Relaxed surfaces of Sc3As2Se (Immm)

Miller indices refer to the conventional cell with roughly a = 3.9 Å, b = 5.5 Å, c = 11.6 Å. A slab's termination, or an adsorbate's site, needn't be the most stable one. Unless it was free, the lattice is the bulk crystal's, which may come from another functional.

A (010) slab (10 As, 15 Sc and 5 Se atoms), relaxed in r2SCAN:
30
Lattice="3.8644 0 0 0 11.6185 0 0 0 25.8367" pbc="T T F"
Se 1.932 5.809 7.319
As 1.932 1.925 7.361
As 1.932 9.694 7.361
Sc 0 0 7.577
Sc 0 3.773 7.625
Sc 0 7.846 7.625
Se 0 0 10.199
Sc 1.932 2.008 10.201
As 0 3.892 10.214
Sc 1.932 5.809 10.175
As 0 7.726 10.214
Sc 1.932 9.611 10.201
Sc 0 0 12.918
As 1.932 1.92 12.918
Sc 0 3.795 12.918
Se 1.932 5.809 12.918
Sc 0 7.824 12.918
As 1.932 9.699 12.918
Se 0 0 15.638
Sc 1.932 2.008 15.636
As 0 3.892 15.623
As 0 7.726 15.623
Sc 1.932 9.611 15.636
Sc 1.932 5.809 15.662
Sc 0 3.773 18.212
Sc 0 7.846 18.212
Sc 0 0 18.26
As 1.932 1.925 18.476
Se 1.932 5.809 18.518
As 1.932 9.694 18.476

A (103) slab (10 As, 15 Sc and 5 Se atoms), relaxed in r2SCAN:
30
Lattice="5.4684 0 0 -2.7342 8.2065 0 0 0 25.9611" pbc="T T F"
As 2.734 2.766 7.403
Se 0 5.468 7.425
As 2.734 8.196 7.388
Sc 0 2.669 7.641
Sc 2.734 0.075 7.669
Sc 2.734 5.474 7.684
Sc 2.734 2.742 10.249
Sc 2.734 8.163 10.191
As 2.734 0.03 10.273
Se 0 2.748 10.267
Sc 0 5.546 10.299
As 2.734 5.467 10.265
Sc 2.734 5.435 12.938
Se 0 0.018 12.981
Sc 2.734 0.018 12.981
As 2.734 2.738 12.965
Sc 0 2.807 13.024
As 0 5.504 12.996
As 2.734 0.006 15.688
Sc 2.734 2.697 15.662
As 0 2.776 15.696
Sc 0 5.501 15.712
Se 2.734 5.495 15.694
Sc 0 0.08 15.77
Sc 0 2.769 18.277
Sc 2.734 5.573 18.32
Sc 0 8.168 18.292
Se 2.734 2.775 18.536
As 0 0.046 18.573
As 0 5.477 18.558

A (105) slab (24 As, 36 Sc and 12 Se atoms), relaxed in r2SCAN:
72
Lattice="5.4684 0 0 0 22.546 0 0 0 26.8484" pbc="T T F"
Se 0 4.795 7.35
Sc 2.734 4.987 7.679
As 0 18.726 7.941
As 2.734 7.474 8.057
Sc 0 7.385 8.342
Sc 2.734 18.88 8.26
As 0 10.034 8.699
As 2.734 21.387 8.729
Sc 0 21.203 8.932
Sc 2.734 9.946 8.967
Se 2.734 12.633 9.347
Se 0 1.36 9.361
Sc 0 12.542 9.627
Sc 2.734 1.3 9.667
As 0 15.203 9.945
Sc 0 4.039 10.107
As 2.734 3.987 10.063
Sc 2.734 15.192 10.264
Sc 0 17.807 10.505
As 2.734 17.898 10.694
Sc 2.734 6.627 10.767
As 0 6.659 10.847
Sc 0 9.303 11.436
Se 2.734 9.296 11.514
Se 0 20.544 11.473
Sc 2.734 20.566 11.472
Sc 0 0.746 12.125
As 0 11.929 12.134
Sc 2.734 11.999 12.133
As 2.734 0.658 12.151
Sc 2.734 3.326 12.689
Sc 0 14.587 12.658
As 0 3.366 12.755
As 2.734 14.612 12.791
Se 0 17.269 13.346
Sc 2.734 17.271 13.389
Sc 0 5.977 13.46
Se 2.734 5.979 13.503
As 0 8.635 14.057
As 2.734 19.881 14.093
Sc 2.734 8.661 14.19
Sc 0 19.921 14.16
As 0 0.044 14.697
Sc 0 11.249 14.715
As 2.734 11.319 14.714
Sc 2.734 22.502 14.724
Se 0 13.951 15.334
Sc 0 2.681 15.376
Se 2.734 2.704 15.375
Sc 2.734 13.944 15.412
As 2.734 16.589 16.001
Sc 0 16.62 16.081
As 0 5.35 16.154
Sc 2.734 5.44 16.344
Sc 0 8.056 16.584
Sc 2.734 19.208 16.741
As 0 19.26 16.785
As 2.734 8.044 16.903
Sc 2.734 10.705 17.221
Sc 0 21.948 17.182
Se 0 10.615 17.501
Se 2.734 21.888 17.488
Sc 2.734 2.044 17.916
Sc 0 13.302 17.881
As 0 1.86 18.12
As 2.734 13.213 18.15
Sc 2.734 15.862 18.506
Sc 0 4.367 18.589
As 0 15.774 18.791
As 2.734 4.522 18.907
Sc 0 18.261 19.169
Se 2.734 18.453 19.498
